Relaxed structures from a DFT study of an adlayer of cod on Al/Ir-terminated IrAl(110)

They can include metastable forms and reference structures, such as a clean host or a free molecule. Learned potentials proposed many of the starting structures, and made any amorphous part.

A slab (Al56C64H96Ir56), relaxed in rev-vdW-DF2 with the first 56 atoms held:
272
Lattice="14.7277 0 0 -4.9092 12.1497 0 0 0 27.5" pbc="T T F"
Al 3.682 0 6
Al 11.046 0 6
Ir 1.227 0.868 6
Ir 8.591 0.868 6
Al 6.137 1.736 6
Al 13.5 1.736 6
Ir 3.682 2.603 6
Ir 11.046 2.603 6
Al 1.227 3.471 6
Al 8.591 3.471 6
Ir -1.227 4.339 6
Ir 6.137 4.339 6
Al 3.682 5.207 6
Al 11.046 5.207 6
Ir 1.227 6.075 6
Ir 8.591 6.075 6
Al -1.227 6.943 6
Al 6.137 6.943 6
Ir 3.682 7.811 6
Ir 11.046 7.811 6
Al 1.227 8.678 6
Al 8.591 8.678 6
Ir -1.227 9.546 6
Ir 6.137 9.546 6
Al -3.682 10.414 6
Al 3.682 10.414 6
Ir 1.227 11.282 6
Ir 8.591 11.282 6
Al 0 0 8.126
Al 7.364 0 8.126
Ir 4.909 0.868 8.126
Ir 12.273 0.868 8.126
Al 2.455 1.736 8.126
Al 9.819 1.736 8.126
Ir 0 2.603 8.126
Ir 7.364 2.603 8.126
Al 4.909 3.471 8.126
Al 12.273 3.471 8.126
Ir 2.455 4.339 8.126
Ir 9.819 4.339 8.126
Al 0 5.207 8.126
Al 7.364 5.207 8.126
Ir -2.455 6.075 8.126
Ir 4.909 6.075 8.126
Al 2.455 6.943 8.126
Al 9.819 6.943 8.126
Ir 0 7.811 8.126
Ir 7.364 7.811 8.126
Al -2.455 8.678 8.126
Al 4.909 8.678 8.126
Ir 2.455 9.546 8.126
Ir 9.819 9.546 8.126
Al 0 10.414 8.126
Al 7.364 10.414 8.126
Ir -2.455 11.282 8.126
Ir 4.909 11.282 8.126
Ir 3.64 2.647 10.229
Ir 11.004 2.647 10.229
Ir -1.187 4.281 10.237
Ir 6.177 4.281 10.237
Al 3.683 5.213 10.225
Al 11.047 5.213 10.225
Al -1.206 6.956 10.22
Al 6.158 6.956 10.22
Ir 3.681 7.824 10.16
Ir 11.045 7.824 10.16
Al 1.219 8.675 10.246
Al 8.583 8.675 10.246
Ir 1.222 11.294 10.18
Ir 8.586 11.294 10.18
Ir 1.215 0.876 10.293
Ir 8.579 0.876 10.293
Al 6.132 1.732 10.277
Al 13.496 1.732 10.277
Ir 1.223 6.061 10.255
Ir 8.587 6.061 10.255
Ir -1.231 9.563 10.259
Ir 6.133 9.563 10.259
Al -3.678 10.427 10.277
Al 3.686 10.427 10.277
Al -1.256 12.147 10.267
Al 6.108 12.147 10.267
Al 1.22 3.461 10.351
Al 8.583 3.461 10.351
Ir 4.835 0.876 12.246
Ir 12.199 0.876 12.246
Ir -2.409 6.104 12.177
Ir 4.955 6.104 12.177
Ir 2.428 9.545 12.243
Ir 9.791 9.545 12.243
Al 4.917 3.466 12.341
Al 12.281 3.466 12.341
Al 2.511 7.006 12.314
Al 9.875 7.006 12.314
Al -2.478 8.657 12.343
Al 4.886 8.657 12.343
Al 2.432 1.737 12.4
Al 9.796 1.737 12.4
Ir 2.542 4.444 12.45
Ir 9.906 4.444 12.45
Al 0.002 5.186 12.377
Al 7.365 5.186 12.377
Al 0.01 10.439 12.36
Al 7.374 10.439 12.36
Al 2.408 12.101 12.362
Al 9.772 12.101 12.362
Ir -0.007 7.833 12.462
Ir 7.357 7.833 12.462
Ir -2.491 11.234 12.592
Ir 4.872 11.234 12.592
Ir -0.069 2.524 12.703
Ir 7.295 2.524 12.703
C 3.521 3.955 14.337
C 10.885 3.955 14.337
H 4.556 4.322 14.45
H 11.919 4.322 14.45
C 0.171 6.869 14.411
C 7.535 6.869 14.411
H 1.149 6.444 14.52
H 8.513 6.444 14.52
H 3.531 8.905 14.463
H 10.895 8.905 14.463
C -2.198 10.218 14.549
C 5.166 10.218 14.549
H 1.378 11.567 14.467
H 8.742 11.567 14.467
C -0.214 1.401 14.646
C 7.149 1.401 14.646
H 3.675 1.835 14.596
H 11.038 1.835 14.596
C 2.559 4.995 14.567
C 9.923 4.996 14.567
C 0.107 8.283 14.602
C 7.471 8.283 14.602
H 5.129 0.696 14.693
H 12.493 0.695 14.693
H -1.857 6.295 14.76
H 5.507 6.295 14.761
H 3.805 6.704 14.819
H 11.169 6.704 14.818
C -2.93 11.407 14.82
C 4.434 11.407 14.82
C -0.599 2.74 14.948
C 6.765 2.74 14.948
H 5.684 2.844 14.911
H 13.048 2.844 14.911
H 1.616 4.601 14.936
H 8.98 4.601 14.936
H -2.375 8.055 14.897
H 4.988 8.055 14.897
H -1.157 10.307 14.877
H 6.207 10.307 14.877
H -4.003 11.235 14.926
H 3.36 11.235 14.926
C 6.126 0.351 15.03
C 13.49 0.351 15.03
H 0.782 1.143 14.981
H 8.146 1.143 14.981
H -0.718 5.001 14.957
H 6.645 5.001 14.957
H -0.851 8.586 14.977
H 6.513 8.586 14.977
H 2.159 2.591 15.106
H 9.523 2.591 15.106
C 3.25 2.714 15.113
C 10.614 2.714 15.113
H 2.138 8.548 15.135
H 9.502 8.548 15.134
C -2.914 8.992 15.067
C 4.45 8.992 15.067
H 1.246 10.032 15.116
H 8.61 10.032 15.116
C -0.859 6.065 15.155
C 6.505 6.065 15.155
C 3.055 6.151 15.393
C 10.419 6.151 15.393
C 1.179 8.979 15.392
C 8.543 8.979 15.392
H 2.267 6.846 15.66
H 9.631 6.846 15.66
H 3.66 0.121 15.782
H 11.024 0.121 15.782
C 2.577 0.08 15.934
C 9.941 0.081 15.934
H 2.212 1.097 15.902
H 9.576 1.097 15.902
H 0.848 3.981 16.114
H 8.212 3.98 16.114
C -0.06 3.385 16.236
C 7.303 3.385 16.236
H 4.585 5.09 16.353
H 11.949 5.09 16.353
C 3.826 2.745 16.542
C 11.19 2.745 16.542
H 4.838 3.165 16.474
H 12.202 3.165 16.474
C -3.352 9.118 16.544
C 4.011 9.118 16.544
H 0.436 11.223 16.514
H 7.8 11.223 16.514
C 1.185 12.024 16.506
C 8.549 12.024 16.506
H -0.815 4.084 16.605
H 6.549 4.084 16.605
H 3.299 9.952 16.569
H 10.663 9.952 16.569
C 3.72 5.667 16.691
C 11.084 5.668 16.691
C -0.807 6.427 16.662
C 6.557 6.427 16.662
H -1.271 7.417 16.73
H 6.093 7.417 16.73
H 2.146 11.511 16.677
H 9.51 11.511 16.677
H 3.436 8.223 16.788
H 10.8 8.223 16.788
H 3.994 1.721 16.866
H 11.358 1.721 16.866
C 0.912 8.885 16.924
C 8.276 8.885 16.924
H 0.934 1.66 17.092
H 8.298 1.66 17.092
H -0.142 9.151 17.08
H 7.222 9.151 17.08
H -1.437 5.747 17.238
H 5.927 5.747 17.238
H 4.1 6.553 17.212
H 11.464 6.553 17.212
C 0.238 2.44 17.416
C 7.602 2.44 17.416
C 0.476 6.467 17.41
C 7.84 6.467 17.41
H 1.492 9.658 17.441
H 8.856 9.658 17.441
C -2.601 11.829 17.416
C 4.763 11.83 17.416
C 3.134 3.473 17.65
C 10.498 3.473 17.65
C 1.204 7.573 17.585
C 8.568 7.573 17.585
C -2.344 9.359 17.619
C 5.02 9.359 17.619
H -3.689 11.787 17.589
H 3.675 11.787 17.589
C 5.798 0.724 17.708
C 13.162 0.725 17.708
C 3.049 4.806 17.708
C 10.413 4.806 17.708
H 0.769 5.545 17.912
H 8.133 5.545 17.912
H 2.648 0.54 18.015
H 10.011 0.54 18.015
C -1.99 10.591 17.994
C 5.373 10.591 17.994
C 6.44 1.82 18.115
C 13.804 1.82 18.115
H 8.142 3.051 18.15
H 0.778 3.051 18.15
H 2.083 7.526 18.237
H 9.447 7.526 18.237
H -1.924 8.504 18.155
H 5.44 8.504 18.155
H 4.977 0.362 18.335
H 12.34 0.362 18.335
H 2.764 2.874 18.485
H 10.128 2.874 18.485
H 2.62 5.278 18.595
H 9.984 5.279 18.595
H -1.264 10.713 18.805
H 6.1 10.713 18.805
H 6.088 2.317 19.026
H 13.452 2.317 19.026
